Relaxed structures from a DFT study of S on Si's site at the antiphase boundary on (110) in SiC (F-43m)

They can include metastable forms and reference structures, such as a clean host or a free molecule. Learned potentials proposed many of the starting structures, and made any amorphous part.

A guest at one site (C176SSi175), relaxed in r2SCAN:
352
Lattice="6.1609 -8.7129 0 6.1609 8.7129 0 0 0 34.0665" pbc="T T T"
Si 4.608 -6.318 0.679
Si 7.687 -6.315 0.688
C 6.149 -5.228 0.69
Si 1.529 -1.961 0.675
Si 4.609 -1.962 0.67
Si 7.69 -1.964 0.676
Si 10.771 -1.962 0.678
C 3.067 -0.87 0.682
C 6.15 -0.874 0.678
C 9.23 -0.874 0.685
Si 4.611 2.393 0.674
Si 7.691 2.393 0.673
C 3.07 3.483 0.687
C 6.15 3.483 0.682
C 9.229 3.483 0.68
C 6.15 7.842 0.689
Si 6.142 -8.49 2.233
Si 3.068 -4.139 2.224
Si 6.145 -4.136 2.238
Si 9.229 -4.137 2.227
C 4.607 -3.05 2.197
C 7.69 -3.052 2.213
Si 3.064 0.225 2.226
Si 6.15 0.216 2.221
Si 9.23 0.219 2.228
C 1.522 1.313 2.24
C 4.608 1.305 2.207
C 7.689 1.305 2.206
C 10.767 1.31 2.216
Si 6.15 4.573 2.226
C 4.611 5.664 2.216
C 7.687 5.664 2.209
Si 1.526 -1.96 3.741
Si 4.596 -1.952 3.716
Si 7.688 -1.964 3.747
Si 4.613 2.387 3.74
Si 7.691 2.392 3.74
Si 4.608 -6.31 3.751
Si 7.677 -6.291 3.764
C 6.14 -5.218 3.809
Si 10.764 -1.962 3.751
C 3.061 -0.869 3.762
C 6.149 -0.88 3.767
C 9.231 -0.872 3.784
C 3.068 3.475 3.784
C 6.147 3.477 3.776
C 9.225 3.482 3.775
C 6.151 7.851 3.792
C 4.572 -3.017 5.21
C 4.626 1.288 5.25
C 7.692 1.296 5.249
C 7.674 5.658 5.247
Si 6.131 -8.49 5.35
Si 3.055 -4.132 5.327
Si 9.203 -4.14 5.316
C 7.681 -3.058 5.261
Si 3.114 0.181 5.329
Si 6.167 0.202 5.322
Si 9.238 0.227 5.338
C 1.584 1.277 5.295
C 10.78 1.328 5.278
Si 6.142 4.569 5.327
C 4.595 5.643 5.264
Si 6.101 -4.098 5.381
Si 4.565 -6.257 6.797
Si 1.537 -1.988 6.774
Si 4.62 -1.992 6.765
Si 7.699 -1.982 6.784
Si 10.772 -1.979 6.78
S 1.674 2.217 6.838
Si 4.651 2.337 6.785
Si 7.656 2.367 6.777
C 3.083 -0.898 6.91
C 6.162 -0.893 6.901
C 9.24 -0.883 6.911
C 3.122 3.436 6.929
C 6.132 3.472 6.905
C 9.144 3.468 6.902
C 6.16 7.827 6.902
C 5.765 -4.892 6.999
C 3.115 -0.238 8.402
C 6.177 -0.224 8.396
C 9.261 -0.192 8.39
C 3.092 4.125 8.368
C 6.17 4.147 8.391
C 9.24 4.147 8.38
C 6.191 8.549 8.358
C 6.19 -4.544 8.451
Si 4.651 -3.497 8.471
Si 7.712 -3.48 8.529
Si 4.648 0.866 8.534
Si 7.705 0.885 8.524
Si 10.793 0.924 8.51
Si 4.638 5.239 8.51
Si 7.714 5.242 8.522
Si 1.611 0.816 8.565
Si 6.179 -5.656 9.967
C 4.625 -2.407 10.039
C 7.726 -2.389 10.046
Si 3.106 -1.336 9.987
Si 6.167 -1.33 9.969
Si 9.252 -1.296 9.97
C 1.564 1.955 10.008
C 4.639 1.959 10.047
C 7.714 1.966 10.046
C 10.797 1.974 10.048
Si 3.105 3.042 9.967
Si 6.177 3.046 9.973
Si 9.252 3.055 9.966
C 4.631 6.329 10.03
C 7.706 6.325 10.045
Si 6.177 7.415 9.97
C 6.183 -4.574 11.525
C 3.096 -0.218 11.525
C 6.175 -0.22 11.52
C 9.257 -0.208 11.524
Si 1.559 0.865 11.549
C 3.098 4.142 11.512
C 6.173 4.145 11.521
C 9.252 4.143 11.522
C 6.173 8.505 11.519
Si 4.636 -3.488 11.551
Si 7.717 -3.483 11.554
Si 4.638 0.867 11.562
Si 7.713 0.872 11.558
Si 10.793 0.882 11.557
Si 4.637 5.235 11.553
Si 7.713 5.231 11.558
Si 6.175 -5.659 13.074
C 4.636 -2.399 13.091
C 7.717 -2.394 13.09
Si 3.098 -1.31 13.077
Si 6.174 -1.309 13.074
Si 9.254 -1.303 13.074
C 1.555 1.964 13.077
C 4.635 1.962 13.091
C 7.713 1.963 13.091
C 10.795 1.966 13.092
Si 3.097 3.051 13.07
Si 6.174 3.051 13.075
Si 9.253 3.052 13.074
C 4.634 6.321 13.087
C 7.714 6.32 13.091
Si 6.174 7.409 13.074
C 6.175 -4.571 14.62
Si 4.634 -3.482 14.625
Si 7.713 -3.48 14.625
C 3.093 -0.214 14.618
C 6.173 -0.215 14.619
C 9.253 -0.212 14.619
Si 1.554 0.876 14.619
Si 4.633 0.875 14.626
Si 7.712 0.876 14.626
Si 10.793 0.878 14.625
C 3.093 4.143 14.615
C 6.172 4.144 14.618
C 9.253 4.143 14.619
Si 4.633 5.233 14.623
Si 7.713 5.233 14.626
C 6.173 8.501 14.616
Si 6.172 -5.658 16.163
C 4.631 -2.392 16.164
C 7.712 -2.391 16.163
Si 3.091 -1.303 16.164
Si 6.171 -1.303 16.163
Si 9.251 -1.301 16.163
C 1.551 1.965 16.158
C 4.631 1.965 16.163
C 7.711 1.966 16.164
C 10.792 1.966 16.164
Si 3.091 3.054 16.161
Si 6.171 3.055 16.163
Si 9.251 3.055 16.164
C 4.631 6.323 16.161
C 7.711 6.323 16.163
Si 6.171 7.412 16.162
C 6.17 -4.568 17.708
Si 4.629 -3.478 17.701
Si 7.71 -3.478 17.701
C 3.089 -0.211 17.708
C 6.17 -0.211 17.708
C 9.25 -0.211 17.708
Si 1.549 0.879 17.699
Si 4.629 0.879 17.701
Si 7.709 0.879 17.701
Si 10.79 0.879 17.701
C 3.089 4.146 17.706
C 6.169 4.146 17.708
C 9.25 4.146 17.708
Si 4.629 5.236 17.7
Si 7.71 5.236 17.701
C 6.169 8.503 17.707
C 4.628 -2.389 19.236
C 7.708 -2.389 19.236
C 1.547 1.968 19.234
C 4.628 1.968 19.236
C 7.708 1.968 19.236
C 10.788 1.968 19.236
C 4.627 6.324 19.235
C 7.708 6.325 19.236
Si 6.168 -5.657 19.252
Si 3.087 -1.3 19.253
Si 6.168 -1.301 19.253
Si 9.248 -1.3 19.253
Si 3.087 3.056 19.252
Si 6.168 3.056 19.253
Si 9.248 3.056 19.253
Si 6.168 7.413 19.252
C 6.166 -4.563 20.806
Si 4.626 -3.476 20.77
Si 7.706 -3.476 20.77
C 3.086 -0.206 20.806
C 6.166 -0.207 20.806
C 9.246 -0.206 20.806
Si 1.545 0.881 20.769
Si 4.626 0.881 20.77
Si 7.706 0.881 20.77
Si 10.787 0.881 20.77
C 3.085 4.15 20.805
C 6.166 4.15 20.806
C 9.246 4.15 20.806
Si 4.626 5.237 20.77
Si 7.706 5.237 20.77
C 6.166 8.507 20.805
C 4.624 -2.383 22.284
C 7.704 -2.384 22.284
C 1.543 1.973 22.284
C 4.624 1.973 22.284
C 7.704 1.973 22.284
C 10.785 1.973 22.285
C 4.624 6.329 22.284
C 7.704 6.33 22.284
Si 6.164 -5.658 22.359
Si 3.084 -1.301 22.359
Si 6.164 -1.301 22.359
Si 9.244 -1.301 22.359
Si 3.084 3.055 22.359
Si 6.164 3.055 22.359
Si 9.244 3.055 22.359
Si 6.164 7.412 22.359
Si 4.622 -3.463 23.81
Si 7.703 -3.463 23.81
Si 1.542 0.894 23.81
Si 4.622 0.894 23.81
Si 7.703 0.894 23.81
Si 10.783 0.894 23.81
Si 4.622 5.25 23.81
Si 7.703 5.25 23.81
C 6.162 -4.557 23.941
C 3.082 -0.2 23.94
C 6.162 -0.2 23.94
C 9.243 -0.2 23.94
C 3.082 4.156 23.94
C 6.162 4.156 23.94
C 9.243 4.156 23.94
C 6.162 8.513 23.94
C 6.16 -5.242 25.428
C 3.08 -0.885 25.428
C 6.16 -0.886 25.428
C 9.241 -0.886 25.428
C 3.08 3.471 25.428
C 6.16 3.471 25.428
C 9.241 3.471 25.428
C 6.16 7.827 25.428
Si 4.62 -6.336 25.558
Si 7.7 -6.336 25.558
Si 1.539 -1.979 25.558
Si 4.62 -1.979 25.557
Si 7.7 -1.98 25.558
Si 10.781 -1.979 25.558
Si 4.62 2.377 25.558
Si 7.7 2.377 25.557
Si 6.158 -8.497 27.01
Si 3.078 -4.141 27.009
Si 6.158 -4.141 27.009
Si 9.239 -4.141 27.009
Si 3.078 0.216 27.009
Si 6.158 0.215 27.008
Si 9.239 0.215 27.009
Si 6.158 4.572 27.009
C 4.618 -3.059 27.083
C 7.699 -3.059 27.084
C 1.538 1.298 27.085
C 4.618 1.298 27.084
C 7.699 1.297 27.083
C 10.779 1.298 27.084
C 4.618 5.654 27.084
C 7.699 5.654 27.084
Si 4.616 -6.323 28.598
Si 7.697 -6.323 28.6
C 6.156 -5.236 28.563
Si 1.536 -1.966 28.598
Si 4.616 -1.966 28.597
Si 7.697 -1.967 28.598
Si 10.777 -1.966 28.598
C 3.076 -0.879 28.563
C 6.157 -0.88 28.562
C 9.237 -0.88 28.563
Si 4.616 2.39 28.597
Si 7.697 2.39 28.597
C 3.076 3.477 28.563
C 6.157 3.477 28.562
C 9.237 3.477 28.562
C 6.157 7.834 28.564
Si 6.155 -8.498 30.117
Si 3.074 -4.142 30.114
Si 6.154 -4.142 30.116
Si 9.235 -4.142 30.116
C 4.614 -3.054 30.131
C 7.695 -3.054 30.133
Si 3.074 0.215 30.115
Si 6.155 0.214 30.114
Si 9.235 0.214 30.115
C 1.534 1.303 30.136
C 4.615 1.303 30.132
C 7.695 1.302 30.131
C 10.775 1.303 30.133
Si 6.155 4.571 30.115
C 4.615 5.659 30.133
C 7.695 5.66 30.132
Si 4.612 -6.321 31.668
Si 7.693 -6.32 31.672
C 6.152 -5.232 31.663
Si 1.532 -1.964 31.667
Si 4.612 -1.965 31.664
Si 7.693 -1.965 31.667
Si 10.774 -1.965 31.668
C 3.072 -0.874 31.66
C 6.153 -0.876 31.658
C 9.234 -0.876 31.661
Si 4.613 2.392 31.666
Si 7.693 2.391 31.665
C 3.073 3.481 31.662
C 6.153 3.481 31.66
C 9.233 3.481 31.659
C 6.153 7.839 31.663
Si 6.15 -8.496 33.208
Si 3.07 -4.14 33.203
Si 6.151 -4.14 33.208
Si 9.231 -4.141 33.206
C 4.61 -3.051 33.201
C 7.692 -3.052 33.206
Si 3.07 0.217 33.205
Si 6.152 0.215 33.202
Si 9.232 0.215 33.205
C 1.53 1.306 33.216
C 4.611 1.305 33.204
C 7.691 1.304 33.203
C 10.771 1.305 33.207
Si 6.152 4.572 33.204
C 4.611 5.661 33.208
C 7.691 5.662 33.205

A guest at one site (C176SSi175), relaxed in r2SCAN:
352
Lattice="6.1609 -8.7129 0 6.1609 8.7129 0 0 0 34.0665" pbc="T T T"
C 6.16 7.819 0.644
Si 4.624 -6.342 0.659
Si 7.695 -6.342 0.659
C 6.16 -5.247 0.671
Si 1.536 -1.986 0.664
Si 4.618 -1.977 0.666
Si 7.702 -1.977 0.666
Si 10.783 -1.986 0.664
C 3.077 -0.891 0.674
C 6.16 -0.888 0.675
C 9.242 -0.891 0.674
Si 4.618 2.377 0.665
Si 7.702 2.377 0.665
C 3.072 3.459 0.669
C 6.16 3.463 0.671
C 9.247 3.459 0.669
Si 6.16 -8.543 2.217
Si 3.084 -4.161 2.211
Si 9.235 -4.161 2.211
Si 6.16 -4.15 2.21
C 4.621 -3.066 2.202
C 7.698 -3.066 2.202
Si 3.073 0.203 2.217
Si 6.16 0.206 2.217
Si 9.246 0.203 2.217
C 1.532 1.286 2.195
C 4.617 1.291 2.203
C 7.702 1.291 2.203
C 10.787 1.286 2.195
Si 6.16 4.559 2.212
C 4.605 5.626 2.193
C 7.715 5.626 2.193
Si 4.632 -6.33 3.703
Si 7.688 -6.33 3.703
Si 1.51 -1.967 3.716
Si 4.615 -1.973 3.731
Si 7.704 -1.973 3.731
Si 10.81 -1.967 3.716
Si 4.617 2.381 3.733
Si 7.702 2.381 3.733
C 6.16 7.76 3.661
C 6.16 -5.241 3.773
C 3.073 -0.892 3.769
C 6.16 -0.885 3.774
C 9.247 -0.892 3.769
C 3.071 3.461 3.781
C 6.16 3.467 3.774
C 9.248 3.461 3.781
C 4.618 -3.058 5.249
C 7.702 -3.058 5.249
C 4.625 5.655 5.246
C 7.694 5.655 5.246
Si 3.078 -4.139 5.324
Si 6.16 -4.133 5.327
Si 9.242 -4.139 5.324
Si 3.082 0.19 5.311
Si 6.16 0.212 5.325
Si 9.238 0.19 5.311
C 1.555 1.335 5.268
C 4.607 1.296 5.255
C 7.712 1.296 5.255
C 10.765 1.335 5.268
Si 6.16 4.57 5.322
S 6.16 -8.173 5.763
Si 4.621 -6.304 6.82
Si 7.698 -6.304 6.82
Si 1.552 -1.983 6.761
Si 4.621 -1.979 6.774
Si 7.699 -1.979 6.774
Si 10.768 -1.982 6.761
Si 4.614 2.382 6.78
Si 7.706 2.382 6.78
C 6.16 -5.21 6.916
C 3.075 -0.882 6.907
C 6.16 -0.883 6.909
C 9.244 -0.882 6.907
C 3.084 3.489 6.917
C 6.16 3.469 6.907
C 9.236 3.489 6.917
C 6.16 7.824 7.012
C 6.16 -4.535 8.407
C 3.078 -0.2 8.397
C 6.16 -0.195 8.396
C 9.242 -0.2 8.397
C 3.085 4.175 8.403
C 6.16 4.161 8.394
C 9.235 4.175 8.403
C 6.16 8.504 8.45
Si 4.617 -3.447 8.533
Si 7.703 -3.447 8.533
Si 1.544 0.898 8.544
Si 4.618 0.899 8.525
Si 7.702 0.899 8.525
Si 10.775 0.898 8.544
Si 4.628 5.262 8.533
Si 7.692 5.262 8.533
Si 6.16 -5.646 9.985
Si 3.079 -1.296 9.981
Si 6.16 -1.292 9.98
Si 9.241 -1.296 9.981
Si 3.082 3.066 9.982
Si 6.16 3.061 9.978
Si 9.237 3.066 9.982
Si 6.16 7.407 10.012
C 4.619 -2.373 10.058
C 7.7 -2.373 10.058
C 1.54 1.985 10.061
C 4.619 1.979 10.051
C 7.701 1.979 10.051
C 10.78 1.985 10.061
C 4.621 6.334 10.06
C 7.699 6.334 10.06
C 6.16 -4.554 11.536
C 3.078 -0.198 11.531
C 6.16 -0.197 11.532
C 9.242 -0.198 11.531
C 3.079 4.157 11.535
C 6.16 4.155 11.532
C 9.241 4.157 11.535
C 6.16 8.515 11.544
Si 4.62 -3.467 11.57
Si 7.7 -3.467 11.57
Si 1.539 0.89 11.574
Si 4.619 0.889 11.567
Si 7.7 0.889 11.567
Si 10.78 0.89 11.574
Si 4.619 5.241 11.572
Si 7.701 5.241 11.572
Si 6.16 -5.649 13.088
C 4.619 -2.38 13.102
C 7.7 -2.38 13.102
Si 3.079 -1.293 13.085
Si 6.16 -1.292 13.085
Si 9.241 -1.293 13.085
C 1.539 1.976 13.105
C 4.619 1.975 13.1
C 7.701 1.975 13.1
C 10.781 1.977 13.105
Si 3.079 3.063 13.087
Si 6.16 3.062 13.085
Si 9.241 3.063 13.087
C 4.62 6.332 13.102
C 7.7 6.332 13.102
Si 6.16 7.42 13.092
C 6.16 -4.558 14.629
Si 4.62 -3.469 14.636
Si 7.7 -3.469 14.636
C 3.079 -0.203 14.628
C 6.16 -0.202 14.628
C 9.241 -0.203 14.628
Si 1.539 0.887 14.638
Si 4.619 0.887 14.635
Si 7.7 0.887 14.635
Si 10.781 0.887 14.638
C 3.079 4.154 14.629
C 6.16 4.153 14.627
C 9.24 4.154 14.629
Si 4.619 5.243 14.636
Si 7.7 5.243 14.636
C 6.16 8.51 14.632
Si 6.16 -5.65 16.173
C 4.62 -2.382 16.172
C 7.7 -2.382 16.172
Si 3.079 -1.294 16.172
Si 6.16 -1.293 16.172
Si 9.24 -1.294 16.172
C 1.539 1.974 16.173
C 4.619 1.974 16.171
C 7.7 1.974 16.171
C 10.781 1.974 16.173
Si 3.079 3.063 16.173
Si 6.16 3.062 16.172
Si 9.24 3.063 16.173
C 4.62 6.33 16.172
C 7.7 6.33 16.172
Si 6.16 7.419 16.174
C 6.16 -4.561 17.715
Si 4.62 -3.471 17.709
Si 7.7 -3.471 17.709
C 3.079 -0.204 17.715
C 6.16 -0.204 17.714
C 9.24 -0.204 17.715
Si 1.539 0.885 17.709
Si 4.62 0.885 17.708
Si 7.7 0.885 17.708
Si 10.781 0.885 17.709
C 3.079 4.152 17.715
C 6.16 4.152 17.714
C 9.24 4.152 17.715
Si 4.62 5.241 17.709
Si 7.7 5.241 17.709
C 6.16 8.508 17.716
C 4.62 -2.384 19.241
C 7.7 -2.384 19.241
C 1.539 1.972 19.242
C 4.62 1.972 19.241
C 7.7 1.972 19.241
C 10.781 1.972 19.242
C 4.62 6.328 19.241
C 7.7 6.328 19.241
Si 6.16 -5.653 19.259
Si 3.079 -1.297 19.258
Si 6.16 -1.297 19.258
Si 9.24 -1.297 19.258
Si 3.079 3.06 19.259
Si 6.16 3.059 19.258
Si 9.24 3.06 19.259
Si 6.16 7.416 19.259
C 6.16 -4.561 20.809
Si 4.62 -3.474 20.774
Si 7.7 -3.474 20.774
C 3.079 -0.205 20.809
C 6.16 -0.205 20.809
C 9.24 -0.205 20.809
Si 1.539 0.882 20.774
Si 4.62 0.882 20.774
Si 7.7 0.882 20.774
Si 10.781 0.882 20.774
C 3.079 4.152 20.809
C 6.16 4.151 20.809
C 9.24 4.152 20.809
Si 4.62 5.238 20.774
Si 7.7 5.238 20.774
C 6.16 8.508 20.809
C 4.62 -2.384 22.286
C 7.7 -2.384 22.286
C 1.539 1.973 22.286
C 4.62 1.973 22.286
C 7.7 1.973 22.286
C 10.781 1.973 22.286
C 4.62 6.329 22.286
C 7.7 6.329 22.286
Si 6.16 -5.659 22.361
Si 3.079 -1.302 22.361
Si 6.16 -1.302 22.361
Si 9.24 -1.302 22.361
Si 3.079 3.054 22.361
Si 6.16 3.054 22.361
Si 9.24 3.054 22.361
Si 6.16 7.41 22.361
Si 4.62 -3.466 23.811
Si 7.7 -3.466 23.811
Si 1.539 0.89 23.81
Si 4.62 0.89 23.81
Si 7.7 0.89 23.81
Si 10.781 0.89 23.81
Si 4.62 5.246 23.81
Si 7.7 5.246 23.81
C 6.16 -4.56 23.94
C 3.079 -0.204 23.94
C 6.16 -0.204 23.94
C 9.24 -0.204 23.94
C 3.079 4.153 23.94
C 6.16 4.153 23.94
C 9.24 4.153 23.94
C 6.16 8.509 23.939
C 6.16 -5.249 25.425
C 3.079 -0.892 25.425
C 6.16 -0.892 25.425
C 9.24 -0.892 25.425
C 3.079 3.464 25.425
C 6.16 3.464 25.425
C 9.24 3.464 25.425
C 6.16 7.82 25.423
Si 4.62 -6.342 25.556
Si 7.7 -6.342 25.556
Si 1.539 -1.986 25.556
Si 4.62 -1.986 25.556
Si 7.7 -1.986 25.556
Si 10.781 -1.986 25.556
Si 4.62 2.37 25.556
Si 7.7 2.37 25.556
Si 6.16 -8.507 27.003
Si 3.079 -4.15 27.005
Si 9.24 -4.15 27.005
Si 6.16 -4.15 27.006
Si 3.079 0.206 27.005
Si 6.16 0.206 27.006
Si 9.241 0.206 27.005
Si 6.16 4.562 27.005
C 4.62 -3.068 27.079
C 7.7 -3.068 27.079
C 1.539 1.288 27.078
C 4.62 1.288 27.079
C 7.7 1.288 27.079
C 10.781 1.288 27.078
C 4.62 5.644 27.078
C 7.7 5.644 27.078
Si 4.62 -6.334 28.592
Si 7.7 -6.334 28.592
C 6.16 -5.247 28.556
Si 1.539 -1.978 28.591
Si 4.619 -1.978 28.593
Si 7.7 -1.978 28.593
Si 10.781 -1.978 28.591
C 3.079 -0.891 28.556
C 6.16 -0.891 28.556
C 9.241 -0.891 28.556
Si 4.619 2.378 28.593
Si 7.7 2.378 28.593
C 3.079 3.465 28.555
C 6.16 3.465 28.555
C 9.241 3.465 28.555
C 6.16 7.821 28.551
Si 6.16 -8.513 30.103
Si 3.08 -4.156 30.108
Si 6.16 -4.155 30.108
Si 9.24 -4.156 30.108
C 4.62 -3.067 30.125
C 7.7 -3.067 30.125
Si 3.079 0.201 30.108
Si 6.16 0.202 30.109
Si 9.241 0.201 30.108
C 1.539 1.289 30.122
C 4.619 1.289 30.124
C 7.7 1.289 30.124
C 10.781 1.289 30.122
Si 6.16 4.557 30.108
C 4.619 5.644 30.122
C 7.7 5.644 30.122
C 3.078 3.465 31.65
C 9.241 3.465 31.65
C 6.16 7.82 31.638
Si 4.62 -6.337 31.657
Si 7.699 -6.337 31.657
C 6.16 -5.246 31.651
Si 1.539 -1.982 31.656
Si 4.619 -1.979 31.659
Si 7.701 -1.979 31.659
Si 10.781 -1.982 31.656
C 3.079 -0.891 31.651
C 6.16 -0.89 31.652
C 9.241 -0.891 31.651
Si 4.619 2.376 31.659
Si 7.701 2.376 31.659
C 6.16 3.464 31.65
Si 6.16 -8.521 33.183
Si 3.08 -4.159 33.195
Si 6.16 -4.156 33.195
Si 9.239 -4.159 33.195
C 4.619 -3.067 33.196
C 7.7 -3.067 33.196
Si 3.077 0.198 33.195
Si 6.16 0.2 33.196
Si 9.242 0.198 33.195
C 1.537 1.285 33.19
C 4.618 1.287 33.196
C 7.701 1.287 33.196
C 10.783 1.285 33.19
Si 6.16 4.555 33.194
C 4.618 5.641 33.191
C 7.701 5.641 33.191
